Relaxed crystal structures

GeSi7C8 (P63mc), relaxed in HSE06:
{"group": "P6_3mc", "cell": {"a": 6.182, "c": 10.122}, "sites": [["Ge", "2a", 0, 0, 0], ["Si", "6c", 0.5003, 0.4997, -0.0012], ["Si", "2b", "1/3", "2/3", 0.7487], ["Si", "6c", 0.1679, 0.8321, 0.2496], ["C", "2a", 0, 0, 0.1941], ["C", "6c", 0.5, 0.5, 0.1858], ["C", "2b", "1/3", "2/3", 0.9369], ["C", "6c", 0.1715, 0.8285, 0.4358]]}

TiSi15C16 (P3m1), relaxed in HSE06:
{"group": "P3m1", "cell": {"a": 6.183, "c": 10.097}, "sites": [["Ti", "1a", 0, 0, -0.002], ["Si", "3d", 0.5, 0.5, 0.0001], ["C", "1a", 0, 0, 0.1979], ["C", "3d", 0.4999, 0.5001, 0.188], ["Si", "1c", "2/3", "1/3", 0.2503], ["Si", "3d", 0.1671, 0.8329, 0.252], ["C", "1c", "2/3", "1/3", 0.4384], ["C", "3d", 0.1673, 0.8327, 0.4396], ["Si", "1a", 0, 0, 0.5], ["Si", "3d", 0.4998, 0.5002, 0.5002], ["C", "1a", 0, 0, 0.6888], ["C", "3d", 0.4997, 0.5003, 0.6867], ["Si", "1b", "1/3", "2/3", 0.7496], ["Si", "3d", 0.8319, 0.1681, 0.7489], ["C", "1b", "1/3", "2/3", 0.938], ["C", "3d", 0.8253, 0.1747, 0.9343]]}

TiSi39C40 (Pm), relaxed in HSE06:
{"group": "Pm", "cell": {"a": 5.334, "b": 15.411, "c": 10.066, "beta": 90}, "sites": [["Ti", "1a", 0.0015, 0, 0.9935], ["Si", "2c", 0.0006, 0.2031, 0.0001], ["Si", "2c", 0, 0.401, 0.0001], ["Si", "2c", 0.4998, 0.1021, 0], ["Si", "2c", 0.5001, 0.301, -0.0001], ["Si", "1b", 0.4998, 0.5, 0], ["C", "1a", 0.0005, 0, 0.1941], ["C", "2c", 0.0002, 0.2007, 0.1877], ["C", "2c", -0.0003, 0.4003, 0.1876], ["C", "2c", 0.5004, 0.1004, 0.1878], ["C", "2c", 0.5, 0.3004, 0.1874], ["C", "1b", 0.4998, 0.5, 0.1875], ["Si", "1a", 0.335, 0, 0.2507], ["Si", "2c", 0.3334, 0.2005, 0.2501], ["Si", "2c", 0.333, 0.4002, 0.2501], ["Si", "2c", 0.8339, 0.1006, 0.2507], ["Si", "2c", 0.8331, 0.3005, 0.2502], ["Si", "1b", 0.8329, 0.5, 0.2502], ["C", "1a", 0.3355, 0, 0.4392], ["C", "2c", 0.3335, 0.2003, 0.438], ["C", "2c", 0.333, 0.4001, 0.4382], ["C", "2c", 0.8342, 0.1005, 0.439], ["C", "2c", 0.833, 0.3004, 0.438], ["C", "1b", 0.8329, 0.5, 0.4382], ["Si", "1a", 0.001, 0, 0.5003], ["Si", "2c", 0.0001, 0.2007, 0.4997], ["Si", "2c", -0.0003, 0.4002, 0.4999], ["Si", "2c", 0.5009, 0.1005, 0.4996], ["Si", "2c", 0.4999, 0.3003, 0.5], ["Si", "1b", 0.4997, 0.5, 0.5], ["C", "1a", 0.0007, 0, 0.6901], ["C", "2c", -0.0002, 0.201, 0.6867], ["C", "2c", -0.0002, 0.4003, 0.6873], ["C", "2c", 0.5009, 0.1007, 0.6863], ["C", "2c", 0.4999, 0.3003, 0.6875], ["C", "1b", 0.4998, 0.5, 0.6875], ["Si", "1a", 0.6621, 0, 0.7487], ["Si", "2c", 0.6673, 0.2006, 0.75], ["Si", "2c", 0.6668, 0.4002, 0.7501], ["Si", "2c", 0.1686, 0.102, 0.7489], ["Si", "2c", 0.1667, 0.3007, 0.7501], ["Si", "1b", 0.1666, 0.5, 0.75], ["C", "1a", 0.6438, 0, 0.9345], ["C", "2c", 0.669, 0.2015, 0.9381], ["C", "2c", 0.6672, 0.4005, 0.9381], ["C", "2c", 0.1746, 0.1083, 0.9344], ["C", "2c", 0.1672, 0.3022, 0.9382], ["C", "1b", 0.1671, 0.5, 0.9381]]}

SiC (P-3m1), relaxed in HSE06:
{"group": "P-3m1", "cell": {"a": 3.074, "c": 20.396}, "sites": [["Si", "2c", 0, 0, 0.0583], ["C", "2d", "1/3", "2/3", 0.0895], ["Si", "2d", "1/3", "2/3", 0.1822], ["C", "2c", 0, 0, 0.2132], ["Si", "2c", 0, 0, 0.3054], ["C", "2d", "2/3", "1/3", 0.3361], ["Si", "2d", "2/3", "1/3", 0.4286], ["C", "2c", 0, 0, 0.4606]]}

TiSi3C4 (P3m1), relaxed in HSE06:
{"group": "P3m1", "cell": {"a": 3.081, "c": 10.19}, "sites": [["Si", "1a", 0, 0, 0], ["C", "1a", 0, 0, 0.181], ["Ti", "1b", "1/3", "2/3", 0.269], ["C", "1c", "2/3", "1/3", 0.4393], ["Si", "1a", 0, 0, 0.5054], ["C", "1a", 0, 0, 0.6891], ["Si", "1b", "1/3", "2/3", 0.752], ["C", "1b", "1/3", "2/3", 0.9365]]}

TiSi3C4 (P3m1), relaxed in HSE06:
{"group": "P3m1", "cell": {"a": 3.122, "c": 10.362}, "sites": [["Si", "1a", 0, 0, 0], ["C", "1a", 0, 0, 0.1816], ["Ti", "1b", "1/3", "2/3", 0.2595], ["C", "1b", "1/3", "2/3", 0.4587], ["Si", "1a", 0, 0, 0.5152], ["C", "1a", 0, 0, 0.6987], ["Si", "1c", "2/3", "1/3", 0.7577], ["C", "1c", "2/3", "1/3", 0.941]]}

Al4Si4C7 (P-3m1), relaxed in HSE06:
{"group": "P-3m1", "cell": {"a": 3.185, "c": 18.461}, "sites": [["C", "1a", 0, 0, 0], ["Al", "2d", "1/3", "2/3", 0.0545], ["C", "2d", "1/3", "2/3", 0.1601], ["Si", "2c", 0, 0, 0.1925], ["C", "2c", 0, 0, 0.295], ["Si", "2d", "1/3", "2/3", 0.3284], ["C", "2d", "1/3", "2/3", 0.4295], ["Al", "2d", "2/3", "1/3", 0.4507]]}
